Relaxed point defects in Pt3ZnO6 (Cmmm)

Each is one defect in a periodic cell, named by the atoms that it adds and removes. Nearby atoms may have rearranged, and its site needn't be the most stable one. Unless it was free, the lattice is the bulk crystal's, which may come from another functional.

Zn in place of one O atom (O47Pt24Zn9, charge -3, atomic moments summing to 0.9 μB), loosely relaxed in r2SCAN:
80
Lattice="-7.112 0 6.3467 -7.112 0 -6.3467 0 -9.9368 0" pbc="T T T"
Pt -7.013 -9.56 -5.898
Pt -5.513 -7.568 -4.785
Pt -8.834 -2.446 -4.774
O -7.185 -6.427 -4.71
O -7.064 -3.398 -4.716
Pt -5.286 -2.381 -4.672
O -8.739 -8.692 -3.157
O -5.006 -6.182 -3.163
Zn -7.055 -4.957 -3.165
O -9.141 -3.711 -3.225
O -5.034 -3.712 -3.171
O -8.644 -1.265 -3.15
Zn -10.581 -0.029 -3.223
Pt -7.169 -9.907 -3.078
Zn -3.597 -9.904 -3.141
O -5.685 -8.634 -3.111
O -9.188 -6.226 -3.121
O -5.581 -1.167 -3.09
O -3.567 -8.461 -1.591
Pt -8.996 -7.479 -1.568
Pt -5.331 -7.386 -1.607
Pt -1.784 -7.442 -1.591
O -7.044 -6.331 -1.591
O -7.077 -3.45 -1.616
Pt -12.429 -2.586 -1.585
Pt -8.899 -2.531 -1.599
Pt -5.288 -2.451 -1.611
O -3.467 -1.469 -1.571
O -10.984 -8.863 -1.474
O -10.672 -1.577 -1.544
Zn -12.662 -0.175 -1.335
O -5.662 -8.644 -0.071
Zn -7.119 -4.978 -0.051
O -5.009 -3.693 -0.095
O -5.571 -1.184 -0.084
Pt -7.138 -9.933 -0.046
Zn -3.503 -9.921 -0.033
O -8.707 -8.727 0.013
O -1.565 -8.613 0.043
O -12.298 -6.312 0.024
O -9.263 -6.27 0.007
O -5.011 -6.188 -0.038
O -2.027 -6.21 -0.002
Zn -14.172 -4.978 -0.003
Pt -10.755 -5.001 0.048
Pt -3.497 -4.931 -0.029
O -9.2 -3.764 -0.007
O -1.961 -3.682 0.005
O -8.615 -1.314 0.009
O -1.301 -1.218 0.019
O -12.181 -3.604 0.101
Zn -10.447 -0.091 0.167
O -12.469 -0.67 0.641
Pt -5.367 -7.422 1.515
O -7.167 -6.463 1.511
O -7.074 -3.504 1.454
Pt -5.305 -2.476 1.454
O -3.52 -1.459 1.515
O -10.764 -8.508 1.594
O -3.609 -8.443 1.561
Pt -8.965 -7.475 1.58
Pt -1.856 -7.41 1.617
Pt -8.845 -2.551 1.589
O -10.564 -1.536 1.731
O -5.071 -3.797 2.829
O -5.062 -6.172 2.981
Pt -3.558 -4.964 3.012
Pt -7.113 -0.017 3.036
O -5.689 -8.608 3.071
Zn -6.914 -5.006 3.094
O -8.538 -1.33 3.146
O -5.601 -1.332 3.059
O -8.641 -8.698 3.16
O -9.163 -6.252 3.158
Pt -10.627 -4.956 3.203
O -9.082 -3.743 3.182
O -7.144 -6.418 4.715
O -7.059 -3.578 4.727
Pt -5.495 -7.576 4.817
Pt -8.78 -2.488 4.767

Pt in place of one Zn atom (O48Pt25Zn7, charge +2), loosely relaxed in r2SCAN:
80
Lattice="-7.112 0 6.3467 -7.112 0 -6.3467 0 -9.9368 0" pbc="T T T"
Pt -5.36 -7.455 -4.767
O -7.114 -3.492 -4.754
Pt -5.354 -2.489 -4.767
O -7.115 -6.446 -4.746
O -8.62 -8.675 -3.174
O -5.603 -8.675 -3.183
O -9.167 -6.239 -3.162
O -5.052 -6.242 -3.187
Zn -7.112 -4.969 -3.177
O -9.171 -3.701 -3.164
O -5.054 -3.703 -3.191
O -8.618 -1.267 -3.169
O -5.603 -1.266 -3.181
Pt -7.111 -0.002 -3.178
Pt -10.667 -4.972 -3.136
Zn -3.556 0.001 -3.128
O -3.556 -8.451 -1.605
Pt -8.865 -7.456 -1.586
Pt -5.331 -7.452 -1.594
O -7.109 -6.447 -1.599
O -7.107 -3.493 -1.608
Pt -8.866 -2.486 -1.585
Pt -5.327 -2.49 -1.597
O -3.553 -1.49 -1.601
O -10.669 -8.516 -1.515
O -10.666 -1.425 -1.511
O -12.832 -8.65 -0.004
O -8.507 -8.654 -0.004
O -5.584 -8.661 -0.003
O -1.528 -8.664 -0.003
O -12.187 -6.23 0.001
O -9.15 -6.234 0
O -5.062 -6.232 -0.002
O -2.05 -6.233 0
Pt -10.667 -4.971 0.007
Zn -7.107 -4.97 -0.004
Pt -3.556 -4.969 0.009
O -12.184 -3.709 -0.006
O -9.147 -3.711 -0.005
O -5.06 -3.704 -0.004
O -2.049 -3.706 -0.008
O -12.828 -1.289 -0.002
O -8.503 -1.292 -0.002
O -5.581 -1.277 -0.005
O -1.528 -1.28 0
Pt -10.669 -0.004 -0.003
Pt -7.06 -0.002 -0.005
Zn -3.555 -0.003 -0.005
Pt -0.05 -0.004 -0.016
O -10.668 -8.516 1.506
O -10.666 -1.426 1.509
O -3.557 -8.451 1.594
Pt -8.864 -7.458 1.581
Pt -1.782 -7.452 1.589
Pt -5.33 -7.449 1.59
O -7.109 -6.447 1.6
O -7.108 -3.494 1.593
Pt -8.865 -2.487 1.581
Pt -5.334 -2.483 1.589
Pt -1.785 -2.491 1.59
O -3.556 -1.489 1.599
Zn -3.556 -9.935 3.121
Pt -10.667 -4.97 3.15
O -8.62 -8.676 3.165
O -5.604 -8.672 3.174
O -9.172 -6.243 3.159
O -5.057 -6.237 3.185
Zn -7.111 -4.97 3.17
O -9.166 -3.703 3.157
O -5.049 -3.698 3.179
O -8.617 -1.266 3.166
O -5.603 -1.264 3.18
Pt -7.111 -0.001 3.158
O -7.115 -6.447 4.747
O -7.112 -3.493 4.739
Pt -8.888 -2.487 4.749
Pt -8.894 -7.452 4.754
Pt -5.358 -7.451 4.762
Pt -5.353 -2.487 4.761
Zn -7.114 -4.969 6.343

Pt in place of one O atom (O47Pt25Zn8, charge +2), loosely relaxed in r2SCAN:
80
Lattice="-7.112 0 6.3467 -7.112 0 -6.3467 0 -9.9368 0" pbc="T T T"
Pt -7.112 -0.013 -6.338
Pt -7.112 -6.36 -5.142
O -7.112 -3.382 -4.779
O -9.305 -6.337 -3.176
O -4.918 -6.338 -3.176
O -9.184 -3.726 -3.228
O -5.04 -3.727 -3.228
O -8.626 -1.275 -3.222
O -5.598 -1.276 -3.223
Pt -7.111 -0.017 -3.201
O -8.67 -8.738 -3.137
O -5.552 -8.739 -3.138
Zn -7.111 -4.825 -3.135
O -7.111 -6.46 -1.653
O -10.655 -8.462 -1.571
O -3.568 -8.462 -1.571
Pt -8.889 -7.465 -1.578
Pt -5.334 -7.465 -1.578
O -7.112 -3.487 -1.627
Pt -8.89 -2.493 -1.637
Pt -5.335 -2.493 -1.638
O -10.649 -1.488 -1.616
O -3.575 -1.489 -1.616
Pt -12.432 -7.482 -1.533
Pt -1.792 -7.482 -1.533
O -12.148 -3.701 -0.064
O -9.153 -3.702 -0.053
O -5.071 -3.702 -0.054
O -2.076 -3.701 -0.063
O -8.614 -1.272 -0.055
O -5.609 -1.272 -0.055
O -12.633 -8.753 0.018
O -1.59 -8.753 0.018
O -8.572 -8.657 0
O -5.651 -8.658 0
O -9.122 -6.24 0.019
O -5.101 -6.24 0.019
Pt -10.629 -4.978 -0.013
Zn -7.112 -4.969 -0.02
Pt -3.594 -4.978 -0.011
O -12.706 -1.267 -0.04
O -1.518 -1.267 -0.04
Zn -10.615 -0.051 -0.019
Zn -3.608 -0.05 -0.019
Pt -7.111 -0.009 -0.024
O -12.017 -6.338 0.068
O -2.207 -6.338 0.068
O -7.111 -3.481 1.517
Pt -12.416 -2.477 1.544
Pt -8.885 -2.487 1.53
Pt -5.337 -2.488 1.53
Pt -1.808 -2.476 1.545
O -10.653 -1.517 1.544
O -3.57 -1.516 1.544
O -10.478 -8.661 1.628
O -3.744 -8.66 1.629
Pt -12.201 -7.597 1.624
Pt -2.022 -7.597 1.625
Pt -8.833 -7.47 1.621
Pt -5.39 -7.47 1.622
O -7.111 -6.393 1.61
Zn -7.112 -4.924 3.086
O -9.18 -3.685 3.117
O -5.044 -3.686 3.118
O -8.633 -1.253 3.118
O -5.59 -1.253 3.117
O -8.568 -8.657 3.232
O -5.655 -8.658 3.232
O -9.105 -6.234 3.225
O -5.117 -6.234 3.225
Pt -10.634 -4.987 3.174
Pt -3.589 -4.986 3.174
Zn -10.64 -0.059 3.188
Zn -3.583 -0.058 3.188
Pt -7.112 -0.009 3.185
O -7.112 -3.389 4.559
Pt -8.925 -2.456 4.689
Pt -5.299 -2.455 4.689
O -7.112 -6.542 4.981
Zn -7.113 -4.408 6.17

Pt in place of one O atom (O47Pt25Zn8, charge -2), loosely relaxed in r2SCAN:
80
Lattice="-7.112 0 6.3467 -7.112 0 -6.3467 0 -9.9368 0" pbc="T T T"
Pt -7.181 -0.419 -5.908
O -7.156 -6.422 -4.729
O -7.084 -3.548 -4.65
Pt -8.913 -2.63 -4.591
Pt -5.286 -2.496 -4.611
O -5.616 -8.661 -3.287
O -9.208 -6.195 -3.265
O -8.665 -8.736 -3.178
O -4.994 -6.196 -3.216
Zn -7.047 -4.991 -3.146
Pt -7.105 -0.026 -3.11
O -5.086 -3.71 -2.993
O -8.596 -1.316 -3.045
O -5.573 -1.257 -3.031
O -9.095 -3.757 -2.926
Pt -5.302 -7.459 -1.712
Pt -8.921 -7.441 -1.696
O -7.108 -6.474 -1.699
O -3.516 -8.491 -1.649
O -10.739 -8.395 -1.644
Pt -1.778 -2.558 -1.49
Pt -12.422 -2.434 -1.473
O -3.538 -1.517 -1.481
O -10.639 -1.448 -1.483
O -7.094 -3.463 -1.436
Pt -8.867 -2.472 -1.437
Pt -5.317 -2.469 -1.442
O -8.625 -8.702 -0.165
O -9.182 -6.173 -0.172
O -5.065 -6.212 -0.166
O -5.583 -8.698 -0.138
O -2.082 -6.376 -0.057
O -12.204 -6.171 -0.115
Zn -10.528 -9.93 0
Pt -7.09 -9.927 -0.018
Zn -7.112 -4.965 -0.04
Pt -3.526 -5.023 -0.007
Zn -0.004 -4.96 0.004
Pt -10.684 -4.921 -0.003
Zn -3.535 -0.002 0.018
O -1.992 -3.842 0.093
O -12.17 -3.669 0.105
O -9.164 -3.673 0.132
O -5 -3.687 0.126
O -8.623 -1.211 0.116
O -5.562 -1.223 0.123
O -1.59 -1.548 0.159
O -12.597 -1.261 0.159
O -1.624 -9.11 0.412
O -10.724 -8.448 1.38
Pt -12.508 -7.433 1.449
Pt -8.922 -7.418 1.367
Pt -5.356 -7.409 1.393
O -7.134 -6.451 1.355
O -3.624 -8.438 1.573
Pt -1.833 -7.516 1.592
O -7.097 -3.425 1.635
Pt -8.867 -2.431 1.697
Pt -5.322 -2.437 1.707
O -10.64 -1.461 1.728
O -3.537 -1.52 1.744
O -9.122 -6.017 2.714
O -5.102 -6.017 2.767
O -8.663 -8.591 2.967
O -5.66 -8.524 3.013
Zn -7.171 -4.914 3.04
Pt -10.652 -4.911 3.117
Pt -3.553 -4.896 3.138
Zn -10.645 -9.881 3.169
Zn -3.587 -9.917 3.2
Pt -7.131 -9.843 3.165
O -9.133 -3.665 3.208
O -5.053 -3.63 3.27
O -8.596 -1.231 3.311
O -5.604 -1.176 3.29
Pt -5.301 -7.228 4.518
O -7.135 -6.233 4.544
Pt -8.911 -7.396 4.581
O -7.082 -3.456 4.84
Pt -6.89 -8.228 5.939

Pt in place of one O atom (O47Pt25Zn8, charge +1, atomic moments summing to 0.9 μB), loosely relaxed in r2SCAN:
80
Lattice="-7.112 0 6.3467 -7.112 0 -6.3467 0 -9.9368 0" pbc="T T T"
Pt -7.112 -0.008 -6.336
Pt -7.112 -6.373 -5.239
O -7.112 -3.36 -4.774
O -9.273 -6.316 -3.152
O -4.95 -6.315 -3.152
Zn -7.111 -4.894 -3.173
O -9.18 -3.724 -3.233
O -5.043 -3.724 -3.233
O -8.627 -1.275 -3.222
O -5.597 -1.275 -3.222
Pt -7.112 -0.016 -3.197
O -8.666 -8.734 -3.127
O -5.557 -8.734 -3.128
O -10.658 -8.467 -1.556
O -3.565 -8.467 -1.556
Pt -8.889 -7.471 -1.563
Pt -5.334 -7.471 -1.563
O -7.112 -6.457 -1.619
O -7.112 -3.505 -1.647
Pt -8.883 -2.501 -1.642
Pt -5.341 -2.5 -1.642
O -10.643 -1.487 -1.617
O -3.581 -1.487 -1.617
Pt -12.435 -7.479 -1.535
Pt -1.788 -7.479 -1.535
O -12.145 -3.687 -0.068
O -9.146 -3.716 -0.058
O -5.077 -3.716 -0.059
O -2.078 -3.687 -0.068
O -8.609 -1.284 -0.057
O -5.615 -1.284 -0.057
O -12.641 -8.741 0.028
O -8.576 -8.671 0.013
O -5.647 -8.671 0.012
O -1.582 -8.741 0.029
O -9.142 -6.253 0.032
O -5.081 -6.253 0.032
Pt -10.639 -4.977 -0.012
Zn -7.111 -4.985 -0.03
Pt -3.584 -4.977 -0.011
O -12.701 -1.257 -0.042
O -1.523 -1.257 -0.042
Zn -10.618 -0.034 -0.007
Pt -7.112 -0.019 -0.02
Zn -3.605 -0.034 -0.007
O -12.061 -6.313 0.072
O -2.162 -6.313 0.072
O -7.111 -3.499 1.523
Pt -12.41 -2.471 1.542
Pt -8.881 -2.498 1.525
Pt -5.341 -2.499 1.525
Pt -1.813 -2.471 1.542
O -10.645 -1.518 1.539
O -3.578 -1.518 1.539
O -10.483 -8.66 1.641
O -3.741 -8.66 1.641
Pt -12.227 -7.58 1.641
Pt -1.997 -7.579 1.641
Pt -8.837 -7.481 1.628
Pt -5.386 -7.481 1.628
O -7.111 -6.4 1.606
Zn -7.112 -4.958 3.105
O -9.175 -3.69 3.119
O -5.049 -3.69 3.119
O -8.634 -1.255 3.108
O -5.59 -1.255 3.107
O -8.573 -8.667 3.237
O -5.65 -8.667 3.237
O -9.124 -6.243 3.221
O -5.099 -6.243 3.221
Pt -10.639 -4.985 3.168
Pt -3.584 -4.985 3.168
Zn -10.638 -0.054 3.189
Zn -3.586 -0.054 3.189
Pt -7.112 -0.013 3.188
O -7.111 -3.372 4.553
Pt -8.927 -2.447 4.685
Pt -5.297 -2.446 4.685
O -7.112 -6.508 4.883
Zn -7.112 -4.366 6.175

Pt in place of one O atom (O47Pt25Zn8, charge -1, atomic moments summing to 0.9 μB), loosely relaxed in r2SCAN:
80
Lattice="-7.112 0 6.3467 -7.112 0 -6.3467 0 -9.9368 0" pbc="T T T"
Zn -7.116 -4.945 -6.342
Pt -7.166 -0.421 -5.869
O -7.157 -6.431 -4.749
O -7.089 -3.54 -4.659
Pt -8.922 -2.612 -4.611
Pt -5.286 -2.499 -4.62
O -5.621 -8.663 -3.281
O -9.196 -6.185 -3.259
O -8.659 -8.72 -3.18
O -5 -6.21 -3.236
Zn -7.062 -4.986 -3.152
O -8.604 -1.308 -3.056
Pt -7.109 -0.022 -3.1
O -9.099 -3.74 -2.957
O -5.09 -3.709 -3.012
O -5.579 -1.259 -3.036
O -3.509 -8.46 -1.656
Pt -5.308 -7.453 -1.711
Pt -8.92 -7.43 -1.69
O -7.107 -6.468 -1.692
O -10.726 -8.398 -1.646
Pt -1.787 -2.553 -1.501
Pt -5.317 -2.471 -1.453
Pt -12.427 -2.437 -1.478
O -10.642 -1.452 -1.489
O -3.541 -1.507 -1.492
O -7.096 -3.463 -1.448
Pt -8.868 -2.47 -1.45
O -9.183 -6.179 -0.154
O -5.068 -6.211 -0.156
O -8.618 -8.684 -0.149
O -5.584 -8.682 -0.129
O -2.072 -6.349 -0.062
O -12.199 -6.187 -0.112
Pt -7.089 -9.919 -0.019
Zn -3.536 -9.928 0.012
Zn -7.111 -4.958 -0.033
Pt -3.534 -5.014 -0.009
Pt -10.684 -4.929 0.001
Zn -10.52 -0.003 0.004
O -2.006 -3.822 0.086
O -12.171 -3.675 0.098
O -9.165 -3.677 0.12
O -5.011 -3.688 0.118
O -1.597 -1.518 0.134
O -8.612 -1.219 0.109
O -5.565 -1.224 0.108
O -12.589 -1.265 0.159
O -1.596 -9.083 0.41
O -10.727 -8.459 1.389
Pt -12.518 -7.441 1.448
Pt -8.932 -7.418 1.388
Pt -5.352 -7.403 1.411
O -7.142 -6.44 1.396
O -3.619 -8.435 1.563
Pt -1.836 -7.502 1.591
O -7.097 -3.431 1.636
Pt -8.866 -2.437 1.691
Pt -5.323 -2.437 1.697
O -10.639 -1.47 1.722
O -3.541 -1.512 1.731
O -9.177 -6.097 2.826
O -5.073 -6.047 2.821
O -8.649 -8.601 2.98
O -5.642 -8.545 3.016
Pt -10.669 -4.917 3.124
Zn -7.152 -4.904 3.055
Pt -3.547 -4.891 3.14
Zn -10.65 -9.89 3.17
Pt -7.125 -9.854 3.164
Zn -3.592 -9.917 3.194
O -9.143 -3.677 3.207
O -5.049 -3.629 3.264
O -8.595 -1.236 3.301
O -5.604 -1.184 3.285
Pt -5.294 -7.263 4.536
Pt -8.893 -7.378 4.574
O -7.122 -6.244 4.552
O -7.088 -3.456 4.831
Pt -6.888 -8.264 5.896

O in place of one Zn atom (O49Pt24Zn7, charge -2), loosely relaxed in r2SCAN:
80
Lattice="-7.112 0 6.3467 -7.112 0 -6.3467 0 -9.9368 0" pbc="T T T"
O -7.179 -6.431 -4.828
O -7.161 -3.51 -4.774
Pt -5.353 -2.55 -4.751
O -5.654 -8.633 -3.26
O -8.618 -8.672 -3.229
O -9.171 -6.237 -3.246
O -5.089 -6.21 -3.218
Zn -7.124 -4.964 -3.195
O -9.169 -3.709 -3.171
O -5.086 -3.743 -3.151
O -8.614 -1.279 -3.156
O -5.629 -1.299 -3.166
Pt -7.118 -0.004 -3.201
Zn -3.555 -0.216 -3.135
Zn -10.667 -0.018 -3.011
O -3.556 -8.506 -1.659
O -10.668 -8.36 -1.719
Pt -5.329 -7.465 -1.659
Pt -8.884 -7.439 -1.653
O -7.09 -6.447 -1.639
O -7.106 -3.504 -1.579
Pt -12.438 -2.495 -1.568
Pt -8.895 -2.495 -1.569
Pt -5.344 -2.503 -1.574
Pt -1.767 -2.505 -1.575
O -10.667 -1.567 -1.645
O -3.555 -1.505 -1.531
O -5.616 -8.687 -0.07
O -1.495 -8.687 -0.072
O -12.756 -8.615 -0.062
O -8.58 -8.615 -0.061
O -5.035 -6.259 -0.064
O -2.075 -6.26 -0.063
O -12.207 -6.193 -0.082
O -9.127 -6.194 -0.082
Pt -10.667 -4.971 -0.035
Zn -7.069 -4.967 -0.038
Pt -3.555 -4.98 -0.021
O -12.185 -3.731 0
O -9.148 -3.731 0
O -5.049 -3.71 0.008
O -2.06 -3.711 0.009
O -12.715 -1.305 0.029
O -8.619 -1.306 0.03
O -5.632 -1.282 0.009
O -1.478 -1.283 0.008
Pt -14.196 -0.01 -0.02
Pt -7.139 -0.01 -0.023
Zn -3.555 -0.006 0.007
O -10.668 -9.511 1.411
O -3.555 -8.496 1.523
Pt -5.306 -7.467 1.52
Pt -1.803 -7.47 1.521
Pt -12.515 -7.381 1.505
Pt -8.82 -7.381 1.505
O -7.044 -6.431 1.519
O -7.062 -3.51 1.573
Pt -8.87 -2.551 1.597
Pt -5.316 -2.486 1.598
Pt -1.793 -2.486 1.598
O -3.555 -1.451 1.598
O -10.668 -8.098 1.698
O -10.667 -1.795 1.809
O -5.605 -8.67 3.117
O -8.569 -8.634 3.087
O -9.134 -6.209 3.128
O -5.052 -6.237 3.102
Pt -3.555 -4.972 3.138
Pt -7.104 -0.003 3.145
Pt -10.668 -4.979 3.167
Zn -7.098 -4.964 3.151
O -9.137 -3.745 3.196
O -5.053 -3.708 3.176
O -8.592 -1.299 3.181
O -5.608 -1.278 3.191
Pt -8.896 -7.464 4.686
Pt -5.339 -7.438 4.695
O -7.133 -6.447 4.708
O -7.116 -3.503 4.767
Zn -7.153 -4.966 6.308

O in place of one Zn atom (O49Pt24Zn7, charge +1, atomic moments summing to 2.7 μB), loosely relaxed in r2SCAN:
80
Lattice="-7.112 0 6.3467 -7.112 0 -6.3467 0 -9.9368 0" pbc="T T T"
O -7.121 -6.454 -4.764
O -7.122 -3.49 -4.76
Pt -8.893 -2.48 -4.755
Pt -5.335 -2.5 -4.754
O -8.611 -8.67 -3.179
O -5.611 -8.67 -3.187
O -9.164 -6.236 -3.183
O -5.054 -6.238 -3.176
Zn -7.111 -4.97 -3.176
O -9.169 -3.702 -3.175
O -5.059 -3.705 -3.168
O -8.612 -1.27 -3.163
O -5.611 -1.271 -3.171
Pt -7.111 -0.002 -3.179
Zn -10.668 -0.002 -3.113
O -10.667 -8.351 -1.707
O -10.667 -1.585 -1.683
O -3.555 -8.468 -1.592
Pt -5.329 -7.459 -1.596
Pt -8.888 -7.44 -1.598
O -7.101 -6.451 -1.592
O -7.102 -3.487 -1.588
Pt -12.444 -2.501 -1.586
Pt -8.89 -2.502 -1.587
Pt -5.328 -2.483 -1.584
Pt -1.782 -2.483 -1.584
O -3.555 -1.472 -1.572
O -10.67 -9.931 0
O -5.628 -8.67 -0.01
O -1.484 -8.67 -0.01
O -12.806 -8.603 -0.009
O -8.528 -8.602 -0.009
O -12.178 -6.224 -0.005
O -9.157 -6.224 -0.005
O -5.057 -6.24 -0.005
O -2.054 -6.241 -0.005
Pt -10.667 -4.971 -0.01
Zn -7.089 -4.97 -0.003
Pt -3.555 -4.971 -0.011
Zn -0.021 -4.97 -0.003
O -12.177 -3.717 0.001
O -9.157 -3.716 0.002
O -5.056 -3.7 0.002
O -2.054 -3.7 0.002
O -12.805 -1.338 0.004
O -8.529 -1.338 0.004
O -5.628 -1.271 0.004
O -1.484 -1.271 0.005
Pt -14.209 -0.002 -0.006
Pt -7.126 -0.002 -0.004
Zn -3.554 -0.002 -0.002
O -3.555 -8.468 1.568
Pt -5.33 -7.459 1.579
Pt -1.781 -7.459 1.579
Pt -12.445 -7.439 1.581
Pt -8.888 -7.44 1.581
O -7.102 -6.453 1.583
O -7.101 -3.49 1.587
Pt -8.886 -2.499 1.593
Pt -5.33 -2.48 1.591
O -3.555 -1.473 1.587
O -10.667 -8.355 1.677
O -10.667 -1.591 1.705
Zn -10.668 -0.002 3.108
O -8.611 -8.671 3.159
O -5.611 -8.67 3.168
O -9.169 -6.239 3.17
O -5.059 -6.236 3.163
Pt -10.667 -4.97 3.166
Zn -7.111 -4.97 3.171
Pt -3.556 -4.971 3.163
O -9.164 -3.705 3.178
O -5.054 -3.702 3.171
O -8.611 -1.27 3.176
O -5.61 -1.27 3.184
Pt -7.111 -0.002 3.167
Pt -5.335 -7.44 4.75
Pt -8.894 -7.459 4.75
O -7.122 -6.451 4.755
O -7.121 -3.487 4.759

O in place of one Zn atom (O49Pt24Zn7, charge -1, atomic moments summing to 0.9 μB), loosely relaxed in r2SCAN:
80
Lattice="-7.112 0 6.3467 -7.112 0 -6.3467 0 -9.9368 0" pbc="T T T"
O -7.171 -6.441 -4.807
O -7.154 -3.51 -4.763
Pt -8.905 -2.49 -4.733
Pt -5.348 -2.55 -4.736
O -5.638 -8.638 -3.28
O -8.619 -8.678 -3.23
O -9.17 -6.238 -3.25
O -5.082 -6.215 -3.228
Zn -7.129 -4.954 -3.179
O -9.169 -3.712 -3.157
O -5.617 -1.295 -3.154
Pt -7.112 -0.005 -3.21
O -5.079 -3.742 -3.137
O -8.609 -1.279 -3.139
Zn -3.556 -0.221 -3.107
Zn -10.668 -0.015 -3.003
O -3.555 -8.514 -1.696
O -10.667 -8.359 -1.72
Pt -5.323 -7.468 -1.668
Pt -8.876 -7.433 -1.66
O -7.08 -6.449 -1.638
O -7.1 -3.502 -1.567
Pt -12.438 -2.502 -1.557
Pt -8.896 -2.502 -1.558
Pt -5.339 -2.508 -1.558
Pt -1.772 -2.509 -1.558
O -10.667 -1.566 -1.639
O -3.556 -1.506 -1.521
O -5.6 -8.691 -0.075
O -1.511 -8.691 -0.077
O -12.797 -8.6 -0.065
O -8.539 -8.6 -0.064
O -5.041 -6.263 -0.067
O -2.069 -6.264 -0.067
O -12.221 -6.184 -0.089
O -9.114 -6.184 -0.089
Pt -10.667 -4.971 -0.02
Zn -7.064 -4.963 -0.034
Pt -3.555 -4.987 -0.02
Zn -0.046 -4.962 -0.034
O -12.182 -3.73 0.016
O -9.152 -3.729 0.016
O -5.05 -3.717 0.024
O -2.06 -3.716 0.024
O -12.732 -1.309 0.041
O -8.604 -1.309 0.041
O -5.624 -1.287 0.023
O -1.488 -1.288 0.023
Pt -7.121 -0.014 -0.029
Zn -3.556 -0.009 0.027
O -10.668 -9.466 1.412
O -10.667 -8.112 1.399
O -3.555 -8.486 1.519
Pt -5.307 -7.472 1.521
Pt -1.802 -7.473 1.521
Pt -12.527 -7.374 1.496
Pt -8.808 -7.373 1.496
O -7.051 -6.441 1.54
O -7.068 -3.509 1.584
Pt -8.874 -2.55 1.61
Pt -5.317 -2.491 1.613
O -3.555 -1.46 1.613
O -10.667 -1.753 1.752
O -5.604 -8.677 3.117
O -8.584 -8.638 3.067
O -9.14 -6.215 3.118
O -5.052 -6.238 3.098
Pt -3.555 -4.976 3.148
Pt -7.111 -0.005 3.135
Pt -10.667 -4.98 3.168
Zn -7.092 -4.954 3.168
O -9.143 -3.742 3.209
O -5.053 -3.712 3.19
O -8.606 -1.295 3.193
O -5.613 -1.279 3.207
Pt -8.9 -7.467 4.678
Pt -5.346 -7.432 4.687
O -7.142 -6.45 4.709
O -7.122 -3.501 4.779
Pt -7.103 -0.014 6.321

O in place of one Pt atom (O49Pt23Zn8, charge -2), loosely relaxed in r2SCAN:
80
Lattice="-7.112 0 6.3467 -7.112 0 -6.3467 0 -9.9368 0" pbc="T T T"
Pt -5.335 -7.44 -4.758
O -7.138 -6.456 -4.776
O -7.104 -3.496 -4.787
O -8.641 -8.686 -3.19
O -5.638 -8.66 -3.176
Zn -7.115 -4.972 -3.189
Pt -3.56 -4.973 -3.157
O -9.148 -3.726 -3.169
O -8.614 -1.28 -3.188
O -5.608 -1.264 -3.19
Pt -7.126 -0.004 -3.166
Zn -3.601 0 -3.168
O -9.158 -6.236 -3.149
O -5.089 -6.212 -3.133
O -5.072 -3.718 -3.138
O -10.682 -8.472 -1.587
O -3.602 -8.446 -1.637
Pt -8.906 -7.469 -1.586
Pt -1.829 -7.462 -1.579
Pt -5.364 -7.448 -1.579
O -7.137 -6.449 -1.571
O -7.109 -3.489 -1.589
Pt -12.428 -2.505 -1.577
Pt -8.885 -2.497 -1.595
Pt -5.336 -2.475 -1.585
Pt -1.771 -2.488 -1.571
O -10.658 -1.494 -1.6
O -3.55 -1.481 -1.587
O -13.8 -9.378 0.02
O -12.66 -8.706 0.006
O -8.639 -8.694 -0.001
O -5.634 -8.668 -0.002
O -1.706 -8.655 -0.002
O -9.171 -6.254 0.002
O -12.172 -6.238 0.002
O -5.084 -6.224 0.003
O -2.088 -6.235 0.001
Pt -10.664 -4.982 0.002
Zn -7.117 -4.971 -0.001
Pt -3.572 -4.961 0.002
Zn -0.007 -4.98 -0.002
O -12.163 -3.724 -0.004
O -9.157 -3.714 -0.005
O -5.069 -3.689 -0.005
O -2.05 -3.715 -0.005
O -12.718 -1.344 -0.004
O -8.621 -1.277 -0.001
O -5.61 -1.251 -0.001
O -1.451 -1.296 -0.002
Zn -10.711 -0.086 -0.001
Pt -7.122 -0.004 0.003
Zn -3.276 -0.038 0
O -10.681 -8.469 1.582
O -3.602 -8.447 1.628
Pt -8.906 -7.467 1.588
Pt -1.831 -7.459 1.578
Pt -5.363 -7.448 1.58
O -7.137 -6.449 1.578
O -7.11 -3.489 1.578
Pt -12.43 -2.502 1.573
Pt -8.885 -2.496 1.59
Pt -5.337 -2.476 1.58
Pt -1.772 -2.489 1.566
O -10.658 -1.492 1.603
O -3.551 -1.48 1.589
O -5.092 -6.212 3.139
O -5.069 -3.717 3.128
O -8.641 -8.686 3.184
O -5.638 -8.662 3.171
O -9.155 -6.23 3.153
Zn -7.115 -4.973 3.186
Pt -3.561 -4.974 3.16
O -9.152 -3.72 3.162
O -8.615 -1.279 3.188
O -5.607 -1.265 3.191
Pt -7.125 -0.005 3.184
Zn -3.601 -0.001 3.166
Pt -5.337 -7.446 4.762
O -7.138 -6.457 4.783
O -7.104 -3.497 4.774
